Relaxed crystal structures

Ho3AlC3 (Pmma), relaxed in r2SCAN+rVV10:
{"group": "Pmma", "cell": {"a": 6.955, "b": 3.524, "c": 9.901}, "sites": [["Ho", "2e", 0.25, 0, 0.0423], ["Ho", "4j", 0.0088, 0.5, 0.3002], ["Al", "2e", 0.25, 0, 0.4939], ["C", "2e", 0.25, 0, 0.2909], ["C", "4j", 0.0091, 0.5, 0.9337]]}

Zn3Al2Te6 (C2), relaxed in r2SCAN+rVV10:
{"group": "C2", "cell": {"a": 13.533, "b": 6.003, "c": 8.496, "beta": 109.32}, "sites": [["Al", "4c", 0.1659, 0.5, 0.8365], ["Zn", "4c", 0.3394, 0.0037, 0.6768], ["Zn", "2b", 0, 0.0375, 0.5], ["Te", "4c", 0.0025, 0.2427, 0.7714], ["Te", "4c", 0.1664, 0.7582, 0.5821], ["Te", "4c", 0.8427, 0.7737, 0.9244]]}

Zn3Al2Te6 (P1), relaxed in r2SCAN+rVV10:
{"group": "P1", "cell": {"a": 7.385, "b": 5.965, "c": 8.539, "alpha": 89.94, "beta": 107.2, "gamma": 66.18}, "sites": [["Al", "1a", 0.3318, 0.3341, 0.8365], ["Al", "1a", -0.0072, 0.0366, 0.492], ["Zn", "1a", 0.6601, 0.6638, 0.1478], ["Zn", "1a", 0.6713, 0.6901, 0.6695], ["Zn", "1a", 0.3181, 0.3505, 0.3128], ["Te", "1a", -0.0062, 0.2497, 0.7602], ["Te", "1a", 0.9972, 0.2408, 0.2271], ["Te", "1a", 0.3291, 0.5982, 0.5771], ["Te", "1a", 0.6636, 0.93, 0.4062], ["Te", "1a", 0.6828, 0.9392, 0.9178], ["Te", "1a", 0.3034, 0.6232, 0.0659]]}
